Relaxed structures from a DFT study of S substituting for Mo at the coincidence interface of tetragonal MoSi2(110) with Ti-terminated TiN(111)

They can include metastable forms and reference structures, such as a clean host or a free molecule. Learned potentials proposed many of the starting structures, and made any amorphous part.

A periodic cell (Mo23N27SSi48Ti36), relaxed in r2SCAN with the first 30 atoms held:
135
Lattice="9.0347 0 0 4.4959 7.8367 0 1.122 0.6498 23.1592" pbc="T T T"
N 4.575 0.824 18.735
N 7.619 0.826 18.731
N 10.599 6.022 18.735
N 1.582 0.815 18.808
N 3.077 3.427 18.798
N 6.093 3.426 18.796
N 9.101 3.43 18.808
N 4.576 6.045 18.796
N 7.597 6.046 18.795
Ti 10.593 7.781 19.708
Ti 4.598 2.538 19.904
Ti 7.581 2.529 19.942
Ti 9.111 5.201 19.949
Ti 12.098 5.189 19.904
Ti 7.618 7.779 19.949
Ti 13.574 7.781 19.942
Ti 10.602 2.553 20.034
Ti 6.102 5.18 20.008
Si 3.794 1.314 22.154
Si 8.425 1.292 22.162
Si 6.063 2.586 22.18
Si 10.635 5.101 22.154
Si 12.868 6.437 22.18
Si 8.304 6.455 22.191
Mo 10.596 7.782 22.228
Mo 3.839 3.869 22.322
Mo 8.341 3.868 22.303
Mo 6.079 7.775 22.303
Si 10.629 2.568 22.502
Si 6.068 5.16 22.481
Mo 3.845 1.243 1.343
Si 6.103 2.556 1.341
Si 8.348 3.862 1.341
Mo 10.604 5.174 1.345
Si 3.831 6.478 1.342
Si 8.36 6.482 1.291
Si 6.081 7.776 1.341
Si 10.592 7.775 1.284
Mo 8.346 1.241 1.385
Si 1.607 2.571 1.411
Si 3.812 3.848 1.402
Mo 6.106 5.177 1.379
Si 2.731 0.595 3.61
Si 7.233 0.591 3.62
Si 4.959 1.881 3.603
Si 9.47 1.888 3.626
Mo 2.709 3.204 3.631
Mo 7.225 3.202 3.625
Si 4.984 4.522 3.617
Si 9.494 4.524 3.611
Si 7.213 5.812 3.606
Si 11.717 5.815 3.608
Mo 4.954 7.123 3.628
Mo 9.473 7.123 3.613
Si 8.367 6.481 5.835
Mo 3.833 1.243 5.885
Mo 8.353 1.246 5.887
Si 6.105 2.55 5.879
Si 10.637 2.561 5.886
Si 3.822 3.847 5.855
Si 8.343 3.848 5.878
Mo 6.1 5.151 5.875
Mo 10.611 5.152 5.884
Si 12.88 6.465 5.901
Si 6.068 7.761 5.887
Si 10.574 7.753 5.882
Si 4.976 4.459 8.049
Si 7.256 0.581 8.089
Si 9.468 1.856 8.085
Si 7.261 5.755 8.056
Mo 4.951 7.085 8.141
Mo 9.448 7.098 8.123
Si 2.722 0.595 8.158
Si 4.971 1.888 8.179
Mo 2.756 3.223 8.156
Mo 7.224 3.186 8.162
Si 9.476 4.505 8.168
Si 11.741 5.807 8.196
Si 10.523 2.57 10.131
S 6.176 5.928 10.095
Si 10.595 7.867 10.161
Mo 8.37 1.221 10.325
Mo 3.837 1.251 10.37
Mo 10.555 5.184 10.373
Si 6.153 2.565 10.544
Si 8.39 3.748 10.596
Si 3.526 3.71 10.742
Si 8.516 6.628 10.707
Si 12.631 6.615 10.685
Si 6.082 8.054 10.776
Ti 10.64 2.586 12.639
Ti 6.083 5.187 12.637
Ti 10.58 7.761 12.673
Ti 4.616 2.596 12.763
Ti 7.588 2.585 12.801
Ti 9.063 5.173 12.777
Ti 12.131 5.181 12.795
Ti 13.611 7.783 12.843
Ti 7.593 7.797 12.858
N 3.087 1.717 13.916
N 6.1 1.694 13.893
N 9.118 1.707 13.908
N 4.615 4.324 13.902
N 7.563 4.322 13.898
N 10.605 4.297 13.901
N 6.085 6.896 13.921
N 9.101 6.906 13.929
N 12.099 6.915 13.929
Ti 1.573 0.841 15.121
Ti 4.618 0.826 15.081
Ti 7.585 0.816 15.086
Ti 3.077 3.426 15.102
Ti 9.109 3.426 15.105
Ti 6.093 3.451 15.107
Ti 4.599 6.04 15.109
Ti 7.573 6.033 15.105
Ti 10.6 6.059 15.082
N 4.578 2.572 16.339
N 7.612 2.572 16.34
N 10.612 2.565 16.344
N 9.096 5.16 16.342
N 12.113 5.16 16.342
N 7.574 7.793 16.342
N 10.595 7.784 16.314
N 13.622 7.794 16.344
N 6.091 5.175 16.371
Ti 6.1 1.708 17.54
Ti 9.074 6.902 17.547
Ti 12.124 6.909 17.543
Ti 3.085 1.692 17.586
Ti 9.108 1.69 17.593
Ti 4.595 4.308 17.613
Ti 7.588 4.303 17.629
Ti 10.608 4.298 17.585
Ti 6.081 6.907 17.631

A periodic cell (Mo23N27SSi48Ti36), relaxed in r2SCAN with the first 30 atoms held:
135
Lattice="9.0347 0 0 4.4959 7.8367 0 1.122 0.6498 23.1592" pbc="T T T"
N 4.575 0.824 18.735
N 7.619 0.826 18.731
N 10.599 6.022 18.735
N 1.582 0.815 18.808
N 3.077 3.427 18.798
N 6.093 3.426 18.796
N 9.101 3.43 18.808
N 4.576 6.045 18.796
N 7.597 6.046 18.795
Ti 10.593 7.781 19.708
Ti 4.598 2.538 19.904
Ti 7.581 2.529 19.942
Ti 9.111 5.201 19.949
Ti 12.098 5.189 19.904
Ti 7.618 7.779 19.949
Ti 13.574 7.781 19.942
Ti 10.602 2.553 20.034
Ti 6.102 5.18 20.008
Si 3.794 1.314 22.154
Si 8.425 1.292 22.162
Si 6.063 2.586 22.18
Si 10.635 5.101 22.154
Si 12.868 6.437 22.18
Si 8.304 6.455 22.191
Mo 10.596 7.782 22.228
Mo 3.839 3.869 22.322
Mo 8.341 3.868 22.303
Mo 6.079 7.775 22.303
Si 10.629 2.568 22.502
Si 6.068 5.16 22.481
Mo 3.823 1.25 1.342
Si 6.081 2.564 1.345
Si 8.325 3.869 1.342
Mo 10.581 5.18 1.341
Si 3.81 6.485 1.341
Si 8.336 6.49 1.293
Si 6.06 7.783 1.345
Si 10.568 7.782 1.289
Mo 8.323 1.249 1.381
Si 1.586 2.579 1.414
Si 3.792 3.857 1.404
Mo 6.084 5.184 1.382
Si 2.69 0.61 3.611
Si 7.191 0.608 3.613
Si 4.916 1.899 3.612
Si 9.428 1.904 3.625
Mo 2.668 3.216 3.629
Mo 7.184 3.218 3.63
Si 4.941 4.537 3.628
Si 9.445 4.538 3.598
Si 7.168 5.827 3.63
Si 11.672 5.828 3.607
Mo 4.912 7.139 3.627
Mo 9.426 7.139 3.613
Mo 3.78 1.268 5.901
Mo 8.297 1.263 5.877
Si 6.054 2.588 5.888
Si 10.563 2.58 5.871
Si 3.771 3.874 5.872
Si 8.28 3.877 5.911
Mo 6.025 5.182 5.892
Mo 10.544 5.176 5.861
Si 8.288 6.487 5.865
Si 12.816 6.489 5.878
Si 6.005 7.778 5.889
Si 10.52 7.783 5.853
Si 7.179 0.618 8.082
Si 9.395 1.903 8.095
Mo 2.645 3.229 8.133
Si 11.608 5.816 8.054
Mo 9.365 7.148 8.103
Si 2.628 0.605 8.172
Si 4.903 1.926 8.152
Mo 7.159 3.25 8.184
Si 4.87 4.535 8.2
Si 9.443 4.568 8.225
Si 7.112 5.833 8.175
Mo 4.837 7.12 8.183
Si 10.502 8.006 10.146
Si 10.487 2.672 10.189
Mo 8.269 1.279 10.331
Mo 3.804 1.229 10.358
Mo 5.932 5.185 10.411
Si 8.184 6.474 10.416
Si 6.07 2.613 10.538
Si 3.674 3.725 10.523
Si 8.287 3.837 10.515
Si 12.991 6.668 10.572
Si 6.033 7.976 10.569
S 10.814 5.924 11.031
Ti 9.118 5.187 12.644
Ti 10.677 2.492 12.652
Ti 7.612 7.761 12.738
Ti 10.648 7.792 12.714
Ti 4.631 2.586 12.764
Ti 7.619 2.583 12.78
Ti 12.228 5.192 12.751
Ti 13.671 7.781 12.817
Ti 6.139 5.173 12.951
N 10.651 4.287 13.831
N 3.132 1.677 13.889
N 6.123 1.701 13.893
N 9.134 1.703 13.894
N 4.622 4.285 13.946
N 7.657 4.299 13.923
N 6.127 6.924 13.941
N 9.126 6.905 13.876
N 12.147 6.924 13.915
Ti 10.636 6.034 15.044
Ti 1.608 0.82 15.104
Ti 4.63 0.815 15.059
Ti 7.621 0.823 15.081
Ti 3.116 3.433 15.097
Ti 6.118 3.418 15.138
Ti 9.133 3.434 15.084
Ti 4.593 6.041 15.141
Ti 7.645 6.044 15.125
N 4.59 2.559 16.338
N 7.642 2.565 16.343
N 10.63 2.563 16.338
N 9.128 5.157 16.332
N 12.119 5.154 16.341
N 7.596 7.794 16.34
N 10.611 7.778 16.304
N 13.639 7.797 16.347
N 6.115 5.176 16.382
Ti 6.107 1.705 17.544
Ti 9.086 6.9 17.542
Ti 12.128 6.908 17.544
Ti 3.094 1.689 17.58
Ti 9.115 1.688 17.592
Ti 4.6 4.306 17.616
Ti 7.598 4.298 17.627
Ti 10.616 4.303 17.577
Ti 6.088 6.906 17.637

A periodic cell (Mo23N27SSi48Ti36), relaxed in r2SCAN with the first 30 atoms held:
135
Lattice="9.0347 0 0 4.4959 7.8367 0 1.122 0.6498 23.1592" pbc="T T T"
N 4.575 0.824 18.735
N 7.619 0.826 18.731
N 10.599 6.022 18.735
N 1.582 0.815 18.808
N 3.077 3.427 18.798
N 6.093 3.426 18.796
N 9.101 3.43 18.808
N 4.576 6.045 18.796
N 7.597 6.046 18.795
Ti 10.593 7.781 19.708
Ti 4.598 2.538 19.904
Ti 7.581 2.529 19.942
Ti 9.111 5.201 19.949
Ti 12.098 5.189 19.904
Ti 7.618 7.779 19.949
Ti 13.574 7.781 19.942
Ti 10.602 2.553 20.034
Ti 6.102 5.18 20.008
Si 3.794 1.314 22.154
Si 8.425 1.292 22.162
Si 6.063 2.586 22.18
Si 10.635 5.101 22.154
Si 12.868 6.437 22.18
Si 8.304 6.455 22.191
Mo 10.596 7.782 22.228
Mo 3.839 3.869 22.322
Mo 8.341 3.868 22.303
Mo 6.079 7.775 22.303
Si 10.629 2.568 22.502
Si 6.068 5.16 22.481
Mo 3.838 1.267 1.34
Si 6.094 2.581 1.345
Si 8.34 3.887 1.342
Mo 10.596 5.196 1.34
Si 3.823 6.501 1.343
Si 8.35 6.505 1.296
Si 6.074 7.799 1.344
Si 10.582 7.798 1.288
Mo 8.337 1.264 1.382
Si 1.598 2.596 1.413
Si 3.805 3.874 1.408
Mo 6.098 5.201 1.378
Si 2.717 0.642 3.613
Si 7.22 0.642 3.623
Si 4.942 1.932 3.606
Si 9.455 1.937 3.622
Mo 2.691 3.251 3.633
Mo 7.206 3.255 3.621
Si 4.966 4.569 3.635
Si 9.473 4.57 3.61
Si 7.195 5.859 3.626
Si 11.7 5.859 3.604
Mo 4.941 7.166 3.624
Mo 9.455 7.169 3.611
Mo 3.823 1.31 5.878
Mo 8.329 1.316 5.862
Si 6.084 2.627 5.88
Si 10.597 2.619 5.907
Si 3.801 3.914 5.88
Si 8.312 3.913 5.881
Mo 6.068 5.223 5.906
Mo 10.579 5.226 5.874
Si 8.333 6.541 5.868
Si 12.849 6.54 5.873
Si 6.045 7.836 5.876
Si 10.561 7.833 5.865
Si 2.69 0.686 8.133
Si 7.238 0.703 8.067
Mo 2.681 3.289 8.128
Si 9.447 4.585 8.14
Si 11.685 5.9 8.126
Mo 4.919 7.205 8.12
Mo 9.453 7.209 8.135
Si 9.378 1.929 8.202
Si 4.951 1.978 8.166
Mo 7.178 3.308 8.187
Si 4.909 4.604 8.193
Si 7.17 5.915 8.178
Si 10.526 2.629 10.181
Mo 3.83 1.329 10.349
Si 10.316 7.72 10.329
Mo 10.555 5.239 10.353
Mo 5.973 5.378 10.396
Si 12.806 6.428 10.375
Si 6.024 2.857 10.515
Si 8.286 3.866 10.51
Si 8.233 6.493 10.475
Si 6.047 7.991 10.451
Si 3.669 3.85 10.557
S 7.721 0.811 11.086
Ti 10.699 2.562 12.657
Ti 9.076 5.153 12.738
Ti 7.565 7.743 12.734
Ti 13.631 7.695 12.74
Ti 7.593 2.516 12.755
Ti 4.589 2.568 12.753
Ti 12.148 5.151 12.759
Ti 10.611 7.75 12.784
Ti 6.116 5.113 12.918
N 9.149 1.665 13.845
N 3.103 1.659 13.886
N 6.091 1.672 13.907
N 4.585 4.269 13.937
N 7.627 4.259 13.924
N 10.612 4.289 13.882
N 6.1 6.888 13.92
N 9.076 6.882 13.889
N 12.12 6.878 13.914
Ti 1.583 0.792 15.092
Ti 4.598 0.795 15.065
Ti 7.626 0.793 15.078
Ti 3.079 3.411 15.094
Ti 6.109 3.394 15.131
Ti 9.112 3.406 15.083
Ti 4.579 6.028 15.121
Ti 7.61 6.024 15.134
Ti 10.603 6.021 15.068
N 7.626 2.546 16.339
N 10.614 2.541 16.339
N 4.578 2.55 16.341
N 9.111 5.138 16.339
N 12.11 5.145 16.341
N 7.578 7.781 16.337
N 10.598 7.769 16.309
N 13.628 7.781 16.343
N 6.094 5.155 16.377
Ti 6.102 1.697 17.545
Ti 9.078 6.897 17.545
Ti 12.123 6.902 17.545
Ti 3.087 1.682 17.58
Ti 9.107 1.681 17.588
Ti 4.596 4.3 17.621
Ti 7.594 4.294 17.627
Ti 10.609 4.293 17.582
Ti 6.081 6.902 17.626

A periodic cell (Mo23N27SSi48Ti36), relaxed in r2SCAN with the first 30 atoms held:
135
Lattice="9.0347 0 0 4.4959 7.8367 0 1.122 0.6498 23.1592" pbc="T T T"
N 4.575 0.824 18.735
N 7.619 0.826 18.731
N 10.599 6.022 18.735
N 1.582 0.815 18.808
N 3.077 3.427 18.798
N 6.093 3.426 18.796
N 9.101 3.43 18.808
N 4.576 6.045 18.796
N 7.597 6.046 18.795
Ti 10.593 7.781 19.708
Ti 4.598 2.538 19.904
Ti 7.581 2.529 19.942
Ti 9.111 5.201 19.949
Ti 12.098 5.189 19.904
Ti 7.618 7.779 19.949
Ti 13.574 7.781 19.942
Ti 10.602 2.553 20.034
Ti 6.102 5.18 20.008
Si 3.794 1.314 22.154
Si 8.425 1.292 22.162
Si 6.063 2.586 22.18
Si 10.635 5.101 22.154
Si 12.868 6.437 22.18
Si 8.304 6.455 22.191
Mo 10.596 7.782 22.228
Mo 3.839 3.869 22.322
Mo 8.341 3.868 22.303
Mo 6.079 7.775 22.303
Si 10.629 2.568 22.502
Si 6.068 5.16 22.481
Mo 3.849 1.246 1.343
Si 6.106 2.558 1.342
Si 8.352 3.864 1.34
Mo 10.608 5.176 1.342
Si 3.835 6.481 1.342
Si 8.363 6.484 1.292
Si 6.086 7.779 1.339
Si 10.595 7.777 1.285
Mo 8.349 1.243 1.384
Si 1.61 2.573 1.409
Si 3.816 3.851 1.401
Mo 6.11 5.181 1.377
Si 2.739 0.599 3.609
Si 7.241 0.598 3.62
Si 4.966 1.886 3.608
Si 9.479 1.893 3.624
Mo 2.716 3.21 3.629
Mo 7.233 3.209 3.622
Si 4.992 4.526 3.613
Si 9.501 4.528 3.605
Si 7.22 5.817 3.61
Si 11.725 5.821 3.606
Mo 4.963 7.128 3.624
Mo 9.48 7.126 3.612
Si 3.829 3.852 5.845
Si 8.374 6.484 5.843
Mo 3.855 1.244 5.883
Mo 8.362 1.259 5.878
Si 6.117 2.558 5.879
Si 10.652 2.566 5.889
Si 8.357 3.855 5.874
Mo 6.108 5.152 5.875
Mo 10.623 5.171 5.882
Si 12.89 6.481 5.885
Si 6.084 7.766 5.892
Si 10.583 7.764 5.875
Si 7.264 5.784 8.043
Si 7.275 0.588 8.085
Si 9.488 1.864 8.073
Mo 2.756 3.218 8.129
Si 5.001 4.446 8.075
Mo 4.985 7.125 8.105
Si 2.724 0.583 8.188
Si 4.985 1.899 8.172
Mo 7.254 3.191 8.16
Si 9.499 4.507 8.173
Si 11.746 5.818 8.156
Mo 9.441 7.089 8.156
S 5.493 5.515 10.042
Si 10.526 2.606 10.126
Si 10.643 7.854 10.157
Mo 8.374 1.217 10.32
Mo 3.863 1.275 10.374
Mo 10.624 5.186 10.37
Si 6.184 2.505 10.565
Si 8.358 3.798 10.559
Si 8.609 6.639 10.717
Si 12.7 6.583 10.736
Si 3.548 3.724 10.763
Si 6.077 8.112 10.761
Ti 10.633 2.556 12.642
Ti 6.064 5.192 12.643
Ti 10.554 7.75 12.671
Ti 4.608 2.595 12.776
Ti 7.591 2.584 12.803
Ti 9.061 5.162 12.769
Ti 12.105 5.172 12.846
Ti 7.568 7.769 12.805
Ti 13.616 7.781 12.845
N 3.081 1.697 13.907
N 6.097 1.688 13.893
N 9.113 1.702 13.91
N 4.608 4.32 13.922
N 7.555 4.32 13.892
N 10.591 4.287 13.912
N 6.078 6.89 13.924
N 9.082 6.901 13.929
N 12.09 6.92 13.934
Ti 1.571 0.835 15.119
Ti 4.609 0.822 15.071
Ti 7.579 0.813 15.089
Ti 3.068 3.424 15.103
Ti 6.087 3.449 15.108
Ti 9.106 3.426 15.107
Ti 4.589 6.035 15.122
Ti 7.569 6.028 15.098
Ti 10.591 6.058 15.092
N 4.575 2.566 16.338
N 7.607 2.57 16.34
N 10.608 2.56 16.345
N 9.09 5.157 16.343
N 12.107 5.156 16.346
N 7.571 7.789 16.339
N 10.587 7.784 16.315
N 13.62 7.793 16.346
N 6.088 5.173 16.372
Ti 6.099 1.706 17.544
Ti 9.072 6.902 17.544
Ti 12.123 6.909 17.544
Ti 3.084 1.69 17.587
Ti 9.105 1.689 17.592
Ti 4.593 4.305 17.613
Ti 7.587 4.302 17.628
Ti 10.606 4.296 17.587
Ti 6.079 6.906 17.632

A periodic cell (Mo23N27SSi48Ti36), relaxed in r2SCAN with the first 30 atoms held:
135
Lattice="9.0347 0 0 4.4959 7.8367 0 1.122 0.6498 23.1592" pbc="T T T"
N 4.575 0.824 18.735
N 7.619 0.826 18.731
N 10.599 6.022 18.735
N 1.582 0.815 18.808
N 3.077 3.427 18.798
N 6.093 3.426 18.796
N 9.101 3.43 18.808
N 4.576 6.045 18.796
N 7.597 6.046 18.795
Ti 10.593 7.781 19.708
Ti 4.598 2.538 19.904
Ti 7.581 2.529 19.942
Ti 9.111 5.201 19.949
Ti 12.098 5.189 19.904
Ti 7.618 7.779 19.949
Ti 13.574 7.781 19.942
Ti 10.602 2.553 20.034
Ti 6.102 5.18 20.008
Si 3.794 1.314 22.154
Si 8.425 1.292 22.162
Si 6.063 2.586 22.18
Si 10.635 5.101 22.154
Si 12.868 6.437 22.18
Si 8.304 6.455 22.191
Mo 10.596 7.782 22.228
Mo 3.839 3.869 22.322
Mo 8.341 3.868 22.303
Mo 6.079 7.775 22.303
Si 10.629 2.568 22.502
Si 6.068 5.16 22.481
Mo 3.831 1.24 1.341
Si 6.088 2.553 1.346
Si 8.334 3.859 1.349
Mo 10.589 5.17 1.341
Si 3.817 6.474 1.346
Si 8.345 6.479 1.296
Si 6.067 7.773 1.349
Si 10.576 7.771 1.295
Mo 8.331 1.238 1.38
Si 1.592 2.567 1.417
Si 3.801 3.847 1.408
Mo 6.092 5.174 1.381
Si 2.705 0.588 3.621
Si 7.202 0.584 3.621
Si 4.931 1.876 3.612
Si 9.442 1.881 3.631
Mo 2.682 3.198 3.63
Mo 7.2 3.194 3.625
Si 4.959 4.517 3.643
Si 9.463 4.518 3.621
Si 7.188 5.809 3.619
Si 11.689 5.807 3.612
Mo 4.926 7.12 3.625
Mo 9.442 7.114 3.619
Mo 3.799 1.235 5.885
Mo 8.309 1.225 5.881
Si 6.064 2.545 5.889
Si 10.595 2.549 5.885
Si 3.787 3.838 5.871
Si 8.291 3.848 5.893
Mo 6.049 5.149 5.873
Mo 10.569 5.145 5.885
Si 8.303 6.454 5.899
Si 12.833 6.457 5.889
Si 6.036 7.741 5.893
Si 10.528 7.743 5.883
Si 2.666 0.55 8.148
Si 7.18 0.571 8.105
Si 9.397 1.856 8.053
Si 4.954 4.515 8.055
Si 9.412 4.503 8.149
Mo 9.387 7.082 8.137
Si 4.909 1.906 8.189
Mo 2.672 3.193 8.152
Mo 7.17 3.187 8.158
Si 11.704 5.774 8.19
Mo 4.905 7.097 8.159
Si 7.103 5.76 8.418
Si 10.395 2.433 10.121
Si 10.512 7.734 10.192
Mo 8.278 1.208 10.341
Mo 3.784 1.186 10.362
Mo 10.52 5.156 10.362
Si 6.081 2.365 10.507
Si 8.3 3.804 10.543
Si 12.686 6.563 10.509
Si 6.002 7.769 10.543
Si 8.272 6.437 10.555
Si 3.287 3.549 10.69
S 5.154 4.625 10.898
Ti 10.666 2.591 12.637
Ti 4.652 2.622 12.747
Ti 12.197 5.195 12.748
Ti 10.609 7.791 12.674
Ti 7.616 2.567 12.79
Ti 6.212 5.244 12.814
Ti 9.104 5.17 12.756
Ti 7.586 7.789 12.755
Ti 13.624 7.794 12.79
N 3.112 1.711 13.885
N 6.119 1.702 13.895
N 9.14 1.707 13.884
N 4.632 4.329 13.927
N 7.625 4.313 13.94
N 10.64 4.313 13.885
N 6.108 6.933 13.94
N 9.115 6.925 13.88
N 12.128 6.926 13.895
Ti 1.589 0.834 15.1
Ti 4.626 0.832 15.051
Ti 7.613 0.823 15.078
Ti 3.102 3.443 15.097
Ti 6.113 3.448 15.111
Ti 9.122 3.429 15.1
Ti 4.605 6.052 15.111
Ti 7.633 6.067 15.137
Ti 10.631 6.064 15.051
N 4.59 2.573 16.334
N 7.63 2.57 16.341
N 10.628 2.568 16.336
N 9.119 5.164 16.337
N 12.123 5.165 16.333
N 7.589 7.804 16.338
N 10.604 7.787 16.304
N 13.633 7.804 16.341
N 6.107 5.183 16.371
Ti 6.106 1.711 17.542
Ti 9.082 6.906 17.547
Ti 12.129 6.909 17.542
Ti 3.092 1.689 17.578
Ti 9.114 1.691 17.596
Ti 4.599 4.309 17.617
Ti 7.594 4.303 17.63
Ti 10.612 4.306 17.578
Ti 6.084 6.91 17.63

A slab (Mo23N27SSi48Ti36, net moment 5.1 μB), relaxed in r2SCAN with the first 30 atoms held:
135
Lattice="9.0347 0 0 4.4959 7.8367 0 0 0 33.79" pbc="T T F"
N 1.582 0.814 12.535
N 4.575 0.823 12.461
N 7.62 0.825 12.458
N 3.077 3.426 12.525
N 6.094 3.425 12.522
N 9.102 3.429 12.535
N 4.577 6.044 12.522
N 7.598 6.045 12.522
N 10.599 6.021 12.461
Ti 10.594 7.78 13.434
Ti 4.599 2.537 13.63
Ti 3.063 5.188 13.63
Ti 7.581 2.528 13.669
Ti 6.103 5.179 13.734
Ti 9.111 5.2 13.676
Ti 4.539 7.78 13.669
Ti 7.618 7.778 13.676
Ti 1.567 2.552 13.761
Si 3.794 1.313 15.881
Si 8.425 1.291 15.889
Si 6.064 2.585 15.906
Si 10.635 5.1 15.881
Si 3.833 6.436 15.906
Si 8.305 6.454 15.917
Mo 3.84 3.868 16.049
Mo 8.342 3.867 16.03
Mo 6.08 7.774 16.03
Mo 10.596 7.781 15.954
Si 1.594 2.567 16.229
Si 6.069 5.159 16.208
S 6.083 6.908 4.753
Ti 1.578 2.575 6.505
Ti 4.592 2.562 6.506
Ti 7.603 2.562 6.506
Ti 3.068 5.161 6.509
Ti 6.09 5.198 6.477
Ti 9.111 5.16 6.508
Ti 4.602 7.769 6.475
Ti 7.562 7.768 6.476
Ti 10.601 7.784 6.507
N 3.08 1.693 7.603
N 6.098 1.69 7.609
N 9.116 1.694 7.605
N 4.58 4.301 7.606
N 7.602 4.3 7.607
N 10.608 4.297 7.611
N 9.096 6.905 7.6
N 12.107 6.906 7.6
N 6.084 6.912 7.68
Ti 1.583 0.831 8.831
Ti 4.585 0.814 8.797
Ti 7.615 0.814 8.798
Ti 3.08 3.429 8.819
Ti 6.093 3.437 8.814
Ti 9.105 3.43 8.825
Ti 4.567 6.034 8.825
Ti 7.604 6.032 8.825
Ti 10.603 6.038 8.801
N 10.598 7.782 10.042
N 1.576 2.556 10.077
N 4.581 2.564 10.063
N 7.61 2.565 10.065
N 3.078 5.159 10.068
N 6.091 5.17 10.084
N 9.096 5.159 10.069
N 4.585 7.788 10.066
N 7.577 7.787 10.065
Ti 3.089 1.688 11.318
Ti 6.101 1.703 11.267
Ti 9.101 1.684 11.325
Ti 4.595 4.304 11.338
Ti 10.609 4.301 11.312
Ti 6.08 6.905 11.347
Ti 9.076 6.902 11.273
Ti 12.121 6.908 11.272
Ti 7.587 4.299 11.353
Si 2.709 0.593 18.235
Si 7.218 0.592 18.183
Mo 4.968 1.898 18.226
Si 7.224 3.209 18.236
Si 9.471 4.516 18.235
Mo 11.727 5.826 18.226
Si 4.953 7.131 18.236
Si 9.48 7.135 18.186
Mo 9.466 1.894 18.266
Si 2.727 3.223 18.307
Si 4.937 4.503 18.296
Mo 7.229 5.831 18.264
Si 3.853 1.251 20.502
Si 8.357 1.251 20.521
Si 1.558 2.546 20.527
Si 6.082 2.543 20.5
Mo 3.832 3.863 20.521
Mo 8.35 3.858 20.506
Si 6.104 5.179 20.528
Si 10.612 5.182 20.502
Si 3.807 6.472 20.5
Si 8.335 6.471 20.521
Mo 6.075 7.785 20.506
Mo 10.594 7.78 20.502
Si 2.704 0.587 22.768
Si 7.21 0.587 22.77
Mo 4.964 1.904 22.766
Mo 9.48 1.901 22.785
Si 2.714 3.216 22.78
Si 7.225 3.218 22.768
Si 4.959 4.516 22.8
Si 9.463 4.515 22.768
Mo 7.214 5.822 22.758
Mo 11.73 5.82 22.766
Si 4.961 7.128 22.768
Si 9.471 7.129 22.789
Si 3.85 1.258 25.042
Si 6.079 2.547 25.042
Mo 3.849 3.873 25.031
Mo 8.345 3.865 25.011
Si 10.616 5.176 25.042
Si 3.809 6.467 25.042
Mo 6.08 7.777 25.011
Mo 10.575 7.769 25.029
Si 8.364 1.255 25.062
Si 1.563 2.549 25.064
Si 6.131 5.195 25.108
Si 8.296 6.448 25.106
Si 2.675 0.604 27.248
Mo 4.964 1.903 27.192
Mo 9.481 1.903 27.196
Si 7.254 3.201 27.248
Si 9.464 4.481 27.247
Mo 11.73 5.821 27.192
Si 4.961 7.161 27.248
Si 7.183 0.571 27.314
Si 2.746 3.234 27.315
Si 4.931 4.5 27.295
Si 9.493 7.142 27.294
